Relaxed structures: P42/mnm MoO2(101) on Imma NiFe2O4(011) [spinel (111)]

2 cells of MoO2(101) on 2 of NiFe2O4(011), with [10-1] along [1-11]; the film is strained by +4.3% and +3.2% in the plane and −2.5% along its normal. The learned potential PET-MAD placed the film on the substrate, for up to three pairs of terminations. DFT then relaxed up to 6 Å on each side of the interface, with the rest of the substrate held and the rest of the film rigid, and the same atoms of each slab alone.

The slab of Imma NiFe2O4(011) [spinel (111)] alone (40 Fe, 20 Ni and 80 O atoms), relaxed in r2SCAN+rVV10:
140
Lattice="2.9043 5.0731 0 -8.787 5.0731 0 0 0 38.4" pbc="T T F"
O -6.124 6.564 7.297
O -0.281 6.559 7.298
O 0.037 3.341 7.384
O -2.899 8.421 7.392
Ni -1.579 2.432 8.288
Fe -5.952 4.99 8.315
Fe -0.11 4.982 8.302
Ni -4.517 7.51 8.286
Fe 1.387 2.426 8.36
Fe -1.552 7.5 8.368
O -0.052 1.657 9.407
O -4.475 4.18 9.424
O -1.509 4.183 9.374
O 1.37 4.179 9.415
O -2.995 6.73 9.408
O -4.453 9.255 9.377
O -5.949 6.739 9.655
O -0.105 6.753 9.656
Fe -2.968 5.035 10.127
Fe 2.875 5.034 10.126
Ni -0.109 3.323 10.696
Ni -3.051 8.395 10.698
Fe -6.005 6.69 11.47
Fe -0.159 6.692 11.47
O -1.494 2.522 12.029
O 1.236 2.49 12.002
O -6.013 4.911 11.995
O -0.166 4.913 11.994
O -2.99 5.038 12.013
O 2.854 5.038 12.012
O -4.437 7.595 12.03
O -1.706 7.563 12.004
Fe -0.096 1.639 13.133
Ni -4.49 4.175 13.133
Fe -1.567 4.175 13.133
Ni 1.356 4.175 13.133
Fe -3.038 6.712 13.133
Fe -4.508 9.249 13.133
O -0.122 3.319 14.252
O -2.999 3.412 14.287
O -7.465 5.839 14.274
O -4.412 5.848 14.287
O -1.62 5.839 14.274
O 1.433 5.848 14.287
O -3.063 8.392 14.252
O -5.941 8.485 14.287
Fe -5.937 6.726 14.913
Fe -0.091 6.726 14.913
Ni -3.018 5.028 15.522
Ni 2.827 5.028 15.522
Fe -0.1 3.331 16.13
Fe -3.042 8.404 16.13
O -0.096 1.572 16.756
O -4.417 4.217 16.769
O -1.625 4.209 16.756
O 1.428 4.217 16.769
O -3.038 6.645 16.756
O -5.915 6.738 16.792
O -0.07 6.738 16.792
O -4.566 9.282 16.756
Fe -2.999 3.345 17.911
Ni -7.393 5.881 17.911
Fe -4.47 5.881 17.911
Ni -1.547 5.881 17.911
Fe 1.375 5.881 17.911
Fe -5.941 8.418 17.911
O -3.025 5.025 19.03
O 2.821 5.025 19.03
O -1.582 2.472 19.053
O -5.903 5.118 19.066
O -0.057 5.118 19.066
O -4.523 7.545 19.053
O -7.315 7.554 19.066
O -1.47 7.554 19.066
Fe -0.053 3.358 19.691
Fe -2.995 8.432 19.691
Ni -5.922 6.734 20.3
Ni -0.076 6.734 20.3
Fe -3.003 5.037 20.909
Fe 2.842 5.037 20.909
O -2.999 3.278 21.534
O -7.321 5.923 21.547
O -4.528 5.915 21.534
O -1.475 5.923 21.547
O 1.317 5.915 21.534
O -5.941 8.351 21.534
O -0.032 3.371 21.57
O -2.973 8.444 21.57
Ni -1.509 2.514 22.689
Fe 1.414 2.514 22.689
Fe -5.903 5.051 22.689
Fe -0.057 5.051 22.689
Ni -4.451 7.587 22.689
Fe -1.528 7.587 22.689
O -0.019 1.75 23.844
O -4.485 4.178 23.831
O -1.432 4.187 23.844
O 1.361 4.178 23.831
O -5.928 6.731 23.808
O -0.083 6.731 23.808
O -2.96 6.823 23.844
O -4.373 9.26 23.844
Fe -2.956 5.064 24.47
Fe 2.889 5.064 24.47
Ni -0.038 3.367 25.078
Ni -2.979 8.44 25.078
Fe -0.083 6.694 25.695
Fe -5.875 6.779 25.699
O 1.332 2.498 26.306
O -4.446 2.612 26.306
O -1.496 2.567 26.321
O -0.113 4.934 26.325
O -5.913 5.025 26.322
O -2.904 5.117 26.349
O -4.365 7.712 26.321
O -5.879 10.121 26.351
Fe -0.125 1.641 27.352
Ni 1.396 4.144 27.42
Ni -4.379 4.329 27.413
Fe -2.919 6.846 27.398
Fe -1.566 4.212 27.611
Fe -7.325 4.319 27.616
O 1.352 5.787 28.476
O -4.327 6.11 28.48
O -0.139 3.252 28.578
O -5.817 3.517 28.577
O -1.566 5.852 28.648
O -5.814 8.57 28.664
O -3.028 3.443 28.811
O -7.449 6.016 28.794
Fe -0.013 6.705 29.524
Fe -5.82 6.822 29.512
Fe -4.657 3.847 30.046
Ni 2.028 4.664 30.032
Fe 0.186 2.164 30.093
Ni -3.028 6.094 30.06
O -1.635 7.219 30.73
O -7.067 7.985 30.741
O -1.305 1.325 30.817
O -4.724 5.547 30.802

The strained slab of P42/mnm MoO2(101) alone (20 Mo and 40 O atoms), relaxed in r2SCAN+rVV10:
60
Lattice="2.9043 5.0731 0 -8.787 5.0731 0 0 0 24" pbc="T T F"
O -1.758 3.874 6.872
O -6.147 6.422 6.876
O -0.324 6.422 6.874
O -4.709 8.967 6.877
Mo -1.599 1.99 7.416
Mo -5.983 4.538 7.417
Mo -2.021 5.601 7.418
Mo -6.409 8.152 7.418
O -0.615 0.53 7.968
O -5.006 3.075 7.971
O 0.618 3.195 7.969
O -3.781 5.727 7.965
O -2.173 2.719 9.104
O -6.568 5.257 9.105
O -1.11 5.478 9.106
O -5.502 8.014 9.108
Mo -4.081 2.432 9.826
Mo -0.397 3.676 9.824
Mo -8.474 4.967 9.827
Mo -4.792 6.212 9.824
O 0.185 1.858 10.32
O -4.208 4.395 10.321
O 1.357 4.558 10.322
O -3.037 7.094 10.321
O -1.581 3.868 11.401
O -5.975 6.404 11.402
O -0.421 6.575 11.403
O -4.814 9.112 11.404
Mo -3.465 3.468 11.945
Mo 0.182 4.732 11.945
Mo -7.859 6.005 11.945
Mo -4.212 7.269 11.945
O -0.994 0.639 12.631
O 0.894 2.924 12.625
O -5.388 3.176 12.631
O -3.499 5.461 12.625
O -2.564 2.948 13.701
O -0.717 5.255 13.7
O -6.957 5.484 13.701
O -5.11 7.792 13.7
Mo -1.924 1.206 14.393
Mo -6.317 3.743 14.393
Mo -2.542 4.936 14.391
Mo -6.935 7.472 14.391
O -0.103 2.012 14.907
O 1.628 4.386 14.912
O -4.496 4.549 14.907
O -2.765 6.923 14.912
O -1.815 4.106 16.093
O -0.106 6.49 16.098
O -6.209 6.643 16.093
O -4.5 9.027 16.098
Mo -1.103 2.108 16.518
Mo -5.496 4.645 16.518
Mo -2.171 6.104 16.516
Mo -6.565 8.64 16.516
O 0.56 3.042 17.192
O 2.186 5.487 17.189
O -3.833 5.579 17.192
O -2.207 8.023 17.189

The interface (40 Fe, 20 Mo, 20 Ni and 120 O atoms), relaxed in r2SCAN+rVV10:
200
Lattice="2.9043 5.0731 0 -8.787 5.0731 0 0 0 48" pbc="T T F"
O -6.153 6.614 6.509
O -0.307 6.614 6.509
O -5.839 3.408 6.602
O 0.007 3.41 6.604
Ni -1.595 2.472 7.496
Fe 1.358 2.474 7.545
Ni -4.537 7.545 7.497
Fe -1.584 7.547 7.545
Fe -5.976 5.041 7.557
Fe -0.131 5.042 7.559
O -0.058 1.674 8.6
O -4.476 4.183 8.635
O -1.522 4.194 8.607
O 1.37 4.183 8.635
O -2.999 6.746 8.6
O -4.463 9.268 8.608
O -5.938 6.714 8.866
O -0.091 6.715 8.866
Fe -2.98 5.055 9.34
Fe 2.866 5.055 9.34
Ni -0.111 3.325 9.909
Ni -3.052 8.397 9.909
Fe -6.002 6.686 10.682
Fe -0.157 6.686 10.682
O -1.496 2.522 11.241
O 1.239 2.488 11.21
O -6.012 4.909 11.211
O -0.166 4.91 11.212
O -2.995 5.045 11.225
O 2.851 5.044 11.225
O -4.437 7.595 11.241
O -1.703 7.561 11.211
Fe -0.096 1.639 12.345
Ni -4.49 4.175 12.345
Fe -1.567 4.175 12.345
Ni 1.356 4.175 12.345
Fe -3.038 6.712 12.345
Fe -4.508 9.249 12.345
O -0.122 3.319 13.464
O -2.999 3.412 13.499
O -7.465 5.839 13.486
O -4.412 5.848 13.499
O -1.62 5.839 13.486
O 1.433 5.848 13.499
O -3.063 8.392 13.464
O -5.941 8.485 13.499
Fe -5.937 6.726 14.125
Fe -0.091 6.726 14.125
Ni -3.018 5.028 14.734
Ni 2.827 5.028 14.734
Fe -0.1 3.331 15.342
Fe -3.042 8.404 15.342
O -0.096 1.572 15.968
O -4.417 4.217 15.981
O -1.625 4.209 15.968
O 1.428 4.217 15.981
O -3.038 6.645 15.968
O -5.915 6.738 16.004
O -0.07 6.738 16.004
O -4.566 9.282 15.968
Fe -2.999 3.345 17.123
Ni -7.393 5.881 17.123
Fe -4.47 5.881 17.123
Ni -1.547 5.881 17.123
Fe 1.375 5.881 17.123
Fe -5.941 8.418 17.123
O -3.025 5.025 18.242
O 2.821 5.025 18.242
O -1.582 2.472 18.265
O -5.903 5.118 18.278
O -0.057 5.118 18.278
O -4.523 7.545 18.265
O -7.315 7.554 18.278
O -1.47 7.554 18.278
Fe -0.053 3.358 18.903
Fe -2.995 8.432 18.903
Ni -5.922 6.734 19.512
Ni -0.076 6.734 19.512
Fe -3.003 5.037 20.121
Fe 2.842 5.037 20.121
O -2.999 3.278 20.746
O -4.528 5.915 20.746
O 1.317 5.915 20.746
O -5.941 8.351 20.746
O -0.032 3.371 20.782
O -7.321 5.923 20.759
O -1.475 5.923 20.759
O -2.973 8.444 20.782
Ni -1.509 2.514 21.901
Fe 1.414 2.514 21.901
Fe -5.903 5.051 21.901
Fe -0.057 5.051 21.901
Ni -4.451 7.587 21.901
Fe -1.528 7.587 21.901
O -4.485 4.178 23.043
O 1.361 4.178 23.043
O -5.928 6.731 23.02
O -0.083 6.731 23.02
O -0.019 1.75 23.056
O -1.432 4.187 23.056
O -2.96 6.823 23.056
O -4.373 9.26 23.056
Fe -2.956 5.064 23.682
Fe 2.889 5.064 23.682
Ni -0.038 3.367 24.29
Ni -2.979 8.44 24.29
Fe -5.925 6.719 24.903
Fe -0.061 6.752 24.903
O 1.334 2.519 25.521
O -0.059 4.985 25.505
O -4.392 7.612 25.518
O -1.578 7.654 25.511
O -0.001 0.014 25.56
O -1.443 2.55 25.58
O -5.907 4.973 25.565
O -2.951 5.067 25.561
Ni 1.427 4.209 26.648
Fe -2.954 6.759 26.634
Fe -0.014 1.675 26.727
Ni -4.399 4.226 26.738
Fe -1.497 4.242 26.671
Fe -4.48 9.265 26.666
O -1.502 5.975 27.712
O -5.938 8.43 27.748
O -0.026 3.385 27.782
O -3.004 8.409 27.763
O -2.916 3.51 27.934
O -7.452 5.822 27.916
O 1.53 5.824 27.901
O -4.264 5.901 27.937
Fe -2.819 1.71 28.648
Fe -5.842 6.65 28.66
Ni -2.73 5.167 29.087
Ni -5.906 9.923 29.083
Fe -0.109 3.62 29.619
Fe -3.248 8.374 29.587
O -1.598 2.513 30.023
O -5.931 5.143 30.035
O -0.728 5.393 29.986
O -5.051 7.989 30.016
O 0.989 2.707 30.908
O -2.07 7.712 30.946
O -3.331 5.117 30.98
O 2.406 5.176 30.969
Mo -5.068 4.665 31.746
Mo -0.802 1.992 31.755
Mo -1.568 5.896 31.768
Mo -5.952 8.449 31.76
O -2.639 1.561 32.308
O -1.041 4.019 32.301
O -7.033 4.131 32.309
O -5.41 6.589 32.311
O 0.039 1.183 33.361
O 1.679 3.61 33.353
O -4.35 3.748 33.355
O -2.706 6.158 33.362
Mo -0.221 3.131 33.901
Mo -4.62 5.685 33.925
Mo -0.905 6.907 33.916
Mo -5.285 9.439 33.904
O -2.063 2.821 34.624
O -0.256 5.158 34.62
O -6.45 5.359 34.624
O -4.651 7.687 34.628
O 0.704 2.64 35.693
O 2.591 4.927 35.69
O -3.69 5.181 35.694
O -1.806 7.465 35.686
Mo -2.98 3.366 36.361
Mo 0.671 4.639 36.361
Mo -7.374 5.902 36.361
Mo -3.723 7.175 36.361
O -2.268 1.558 37.04
O -6.661 4.095 37.04
O -1.252 4.346 37.046
O -5.645 6.883 37.046
O 0.515 1.352 38.116
O -3.879 3.889 38.116
O 1.572 4.118 38.117
O -2.821 6.655 38.117
Mo -1.31 1.033 38.807
Mo -5.704 3.57 38.807
Mo -2.182 4.913 38.809
Mo -6.575 7.45 38.809
O -1.534 3.02 39.328
O -5.927 5.556 39.328
O -0.36 5.719 39.323
O -4.754 8.256 39.323
O 1.125 2.587 40.514
O -3.268 5.124 40.514
O 2.321 5.276 40.509
O -2.073 7.813 40.509
Mo -0.94 2.201 40.932
Mo -5.333 4.738 40.932
Mo -1.36 5.815 40.934
Mo -5.754 8.351 40.934
O -2.602 1.676 41.608
O -0.976 4.12 41.605
O -6.995 4.212 41.608
O -5.369 6.657 41.605

The slab of Imma NiFe2O4(011) [spinel (111)] alone (40 Fe, 20 Ni and 80 O atoms), relaxed in r2SCAN+rVV10:
140
Lattice="2.9043 5.0731 0 -8.787 5.0731 0 0 0 38.4" pbc="T T F"
O -6.153 6.614 7.402
O -0.307 6.614 7.403
O -5.839 3.408 7.496
O 0.007 3.41 7.498
Ni -1.595 2.472 8.39
Fe 1.358 2.474 8.439
Ni -4.537 7.545 8.39
Fe -1.584 7.547 8.438
Fe -5.976 5.041 8.451
Fe -0.131 5.042 8.452
O -0.058 1.674 9.494
O -4.476 4.183 9.529
O -1.522 4.194 9.501
O 1.37 4.183 9.529
O -2.999 6.746 9.493
O -4.463 9.268 9.502
O -5.938 6.714 9.76
O -0.091 6.715 9.759
Fe -2.98 5.055 10.234
Fe 2.866 5.055 10.234
Ni -0.111 3.325 10.803
Ni -3.052 8.397 10.803
Fe -6.002 6.686 11.575
Fe -0.157 6.686 11.575
O -1.496 2.522 12.135
O 1.239 2.488 12.104
O -6.012 4.909 12.104
O -0.166 4.91 12.106
O -2.995 5.045 12.119
O 2.851 5.044 12.119
O -4.437 7.595 12.135
O -1.703 7.561 12.104
Fe -0.096 1.639 13.238
Ni -4.49 4.175 13.238
Fe -1.567 4.175 13.238
Ni 1.356 4.175 13.238
Fe -3.038 6.712 13.238
Fe -4.508 9.249 13.238
O -0.122 3.319 14.358
O -2.999 3.412 14.393
O -7.465 5.839 14.38
O -4.412 5.848 14.393
O -1.62 5.839 14.38
O 1.433 5.848 14.393
O -3.063 8.392 14.358
O -5.941 8.485 14.393
Fe -5.937 6.726 15.019
Fe -0.091 6.726 15.019
Ni -3.018 5.028 15.627
Ni 2.827 5.028 15.627
Fe -0.1 3.331 16.236
Fe -3.042 8.404 16.236
O -0.096 1.572 16.862
O -4.417 4.217 16.875
O -1.625 4.209 16.862
O 1.428 4.217 16.875
O -3.038 6.645 16.862
O -5.915 6.738 16.897
O -0.07 6.738 16.897
O -4.566 9.282 16.862
Fe -2.999 3.345 18.017
Ni -7.393 5.881 18.017
Fe -4.47 5.881 18.017
Ni -1.547 5.881 18.017
Fe 1.375 5.881 18.017
Fe -5.941 8.418 18.017
O -3.025 5.025 19.136
O 2.821 5.025 19.136
O -1.582 2.472 19.158
O -5.903 5.118 19.171
O -0.057 5.118 19.171
O -4.523 7.545 19.158
O -7.315 7.554 19.171
O -1.47 7.554 19.171
Fe -0.053 3.358 19.797
Fe -2.995 8.432 19.797
Ni -5.922 6.734 20.406
Ni -0.076 6.734 20.406
Fe -3.003 5.037 21.015
Fe 2.842 5.037 21.015
O -2.999 3.278 21.64
O -4.528 5.915 21.64
O 1.317 5.915 21.64
O -5.941 8.351 21.64
O -0.032 3.371 21.676
O -7.321 5.923 21.653
O -1.475 5.923 21.653
O -2.973 8.444 21.676
Ni -1.509 2.514 22.795
Fe 1.414 2.514 22.795
Fe -5.903 5.051 22.795
Fe -0.057 5.051 22.795
Ni -4.451 7.587 22.795
Fe -1.528 7.587 22.795
O -0.019 1.75 23.95
O -4.485 4.178 23.937
O -1.432 4.187 23.95
O 1.361 4.178 23.937
O -5.928 6.731 23.914
O -0.083 6.731 23.914
O -2.96 6.823 23.95
O -4.373 9.26 23.95
Fe -2.956 5.064 24.575
Fe 2.889 5.064 24.575
Ni -0.038 3.367 25.184
Ni -2.979 8.44 25.184
Fe -5.93 6.732 25.802
Fe -0.086 6.729 25.803
O 1.334 2.545 26.41
O -1.486 2.572 26.442
O -5.899 4.966 26.412
O -0.056 4.964 26.412
O -4.427 7.647 26.443
O -1.608 7.619 26.41
O -2.971 5.029 26.461
O 2.876 5.027 26.461
Fe -0.079 1.69 27.553
Ni -4.405 4.149 27.625
Ni 1.438 4.149 27.623
Fe -7.353 4.263 27.554
Fe -1.513 4.259 27.555
Fe -3.021 6.764 27.553
O -7.398 5.981 28.589
O -1.553 5.98 28.587
O -0.076 3.355 28.667
O -4.382 5.777 28.677
O 1.463 5.775 28.674
O -3.016 8.429 28.669
O -2.74 3.441 29.195
O -5.68 8.518 29.207
Fe -5.811 6.47 29.724
Fe 0.033 6.469 29.72
Ni 0.04 0.469 30.039
Ni -2.9 5.548 30.041
Fe -1.033 3.502 30.307
Fe -3.971 8.576 30.31
O -1.152 1.787 30.9
O -6.865 5.271 30.893
O -1.022 5.269 30.89
O -4.088 6.862 30.904

The slab of Imma NiFe2O4(011) [spinel (111)] alone (40 Fe, 20 Ni and 80 O atoms), relaxed in r2SCAN+rVV10:
140
Lattice="2.9043 5.0731 0 -8.787 5.0731 0 0 0 38.4" pbc="T T F"
O 0.327 1.627 7.511
O -7.196 4.553 7.504
O -1.354 4.551 7.507
O -2.608 6.704 7.51
Fe -0.477 3.111 8.008
Fe -3.413 8.188 8.006
Ni -6.461 6.42 8.186
Ni -0.616 6.42 8.187
Fe -2.952 5.067 8.761
Fe 2.894 5.069 8.761
O -3.144 3.193 9.288
O -4.674 5.828 9.295
O 1.171 5.829 9.296
O -6.085 8.267 9.286
O -0.089 3.336 9.789
O -7.412 5.868 9.819
O -1.568 5.867 9.819
O -3.029 8.409 9.788
Ni -1.615 2.454 10.692
Fe 1.36 2.487 10.749
Fe -5.948 5.017 10.747
Fe -0.102 5.017 10.748
Ni -4.556 7.526 10.69
Fe -1.581 7.56 10.75
O -4.506 4.164 11.823
O 1.34 4.163 11.823
O -5.977 6.703 11.829
O -0.131 6.702 11.829
O -0.089 1.722 11.887
O -1.491 4.141 11.886
O -3.032 6.794 11.887
O -4.432 9.213 11.885
Fe -2.964 5.059 12.483
Fe 2.882 5.059 12.482
Ni -0.115 3.322 13.113
Ni -3.057 8.396 13.113
Fe -5.984 6.698 13.721
Fe -0.138 6.698 13.721
O 1.278 2.503 14.347
O -5.98 4.939 14.347
O -0.134 4.939 14.347
O -1.663 7.576 14.347
O -1.514 2.511 14.36
O -3.012 5.032 14.383
O 2.834 5.032 14.383
O -4.455 7.585 14.36
Fe -0.096 1.639 15.502
Ni -4.49 4.175 15.502
Fe -1.567 4.175 15.502
Ni 1.356 4.175 15.502
Fe -3.038 6.712 15.502
Fe -4.508 9.249 15.502
O -0.122 3.319 16.621
O -7.465 5.839 16.643
O -1.62 5.839 16.643
O -3.063 8.392 16.621
O -2.999 3.412 16.657
O -4.412 5.848 16.657
O 1.433 5.848 16.657
O -5.941 8.485 16.657
Fe -5.937 6.726 17.282
Fe -0.091 6.726 17.282
Ni -3.018 5.028 17.891
Ni 2.827 5.028 17.891
Fe -0.1 3.331 18.5
Fe -3.042 8.404 18.5
O -0.096 1.572 19.125
O -4.417 4.217 19.138
O -1.625 4.209 19.125
O 1.428 4.217 19.138
O -3.038 6.645 19.125
O -4.566 9.282 19.125
O -5.915 6.738 19.161
O -0.07 6.738 19.161
Fe -2.999 3.345 20.28
Ni -7.393 5.881 20.28
Fe -4.47 5.881 20.28
Ni -1.547 5.881 20.28
Fe 1.375 5.881 20.28
Fe -5.941 8.418 20.28
O -1.582 2.472 21.422
O -3.025 5.025 21.399
O 2.821 5.025 21.399
O -5.903 5.118 21.435
O -0.057 5.118 21.435
O -4.523 7.545 21.422
O -7.315 7.554 21.435
O -1.47 7.554 21.435
Fe -0.053 3.358 22.061
Fe -2.995 8.432 22.061
Ni -5.922 6.734 22.669
Ni -0.076 6.734 22.669
Fe -3.003 5.037 23.278
Fe 2.842 5.037 23.278
O -2.999 3.278 23.903
O -0.032 3.371 23.939
O -7.321 5.923 23.916
O -4.528 5.915 23.903
O -1.475 5.923 23.916
O 1.317 5.915 23.903
O -5.941 8.351 23.903
O -2.973 8.444 23.939
Ni -1.509 2.514 25.058
Fe 1.414 2.514 25.058
Fe -5.903 5.051 25.058
Fe -0.057 5.051 25.058
Ni -4.451 7.587 25.058
Fe -1.528 7.587 25.058
O -0.026 1.776 26.22
O -4.521 4.158 26.21
O -1.414 4.17 26.219
O 1.325 4.158 26.21
O -5.932 6.729 26.191
O -0.087 6.729 26.191
O -2.967 6.849 26.22
O -4.355 9.243 26.22
Fe -2.967 5.059 26.758
Fe 2.879 5.059 26.758
Ni -0.072 3.35 27.51
Ni -3.013 8.423 27.51
Fe -5.936 6.729 28.061
Fe -0.091 6.729 28.061
O -2.959 5.066 28.57
O 2.887 5.065 28.57
O -1.517 2.514 28.82
O 1.361 2.528 28.769
O -5.92 5.003 28.768
O -0.074 5.003 28.768
O -4.458 7.587 28.819
O -1.581 7.6 28.77
Ni -4.349 4.261 29.821
Ni 1.497 4.261 29.821
Fe -0.022 1.69 29.897
Fe -1.491 4.222 29.896
Fe -2.964 6.763 29.898
Fe -4.432 9.295 29.897
O -0.059 3.361 30.828
O -3 8.434 30.829
O -8.691 5.135 30.93
O -2.845 5.135 30.93
